Relaxed crystal structures

Pt2CdSb (Pbcm), relaxed in r2SCAN+rVV10:
{"group": "Pbcm", "cell": {"a": 8.231, "b": 7.112, "c": 5.505}, "sites": [["Pt", "4c", 0.1112, 0.25, 0], ["Pt", "4c", 0.6411, 0.25, 0], ["Cd", "4d", 0.3813, 0.0944, 0.25], ["Sb", "4d", 0.1313, 0.5728, 0.25]]}

Pt2CdSb (Fm-3m), relaxed in r2SCAN+rVV10:
{"group": "Fm-3m", "cell": {"a": 6.602}, "sites": [["Pt", "8c", 0.25, 0.25, 0.25], ["Cd", "4a", 0, 0, 0], ["Sb", "4b", 0.5, 0.5, 0.5]]}

KCd2Sb2 (P4/nmm), relaxed in r2SCAN+rVV10:
{"group": "P4/nmm", "origin": 2, "cell": {"a": 5.08, "c": 11.54}, "sites": [["K", "2c", 0.25, 0.25, 0.2543], ["Cd", "2a", 0.75, 0.25, 0], ["Cd", "2c", 0.25, 0.25, 0.6283], ["Sb", "2b", 0.75, 0.25, 0.5], ["Sb", "2c", 0.25, 0.25, 0.8707]]}

KCd2Sb2 (I4/mmm), relaxed in r2SCAN+rVV10:
{"group": "I4/mmm", "cell": {"a": 4.649, "c": 13.836}, "sites": [["K", "2a", 0, 0, 0], ["Cd", "4d", 0, 0.5, 0.25], ["Sb", "4e", 0, 0, 0.3785]]}

BaCdSb2 (Pnma), relaxed in r2SCAN+rVV10:
{"group": "Pnma", "cell": {"a": 24.268, "b": 4.556, "c": 4.66}, "sites": [["Ba", "4c", 0.1135, 0.25, 0.2141], ["Cd", "4c", 0.2504, 0.25, 0.7122], ["Sb", "4c", 0.002, 0.25, 0.7005], ["Sb", "4c", 0.3252, 0.25, 0.2125]]}
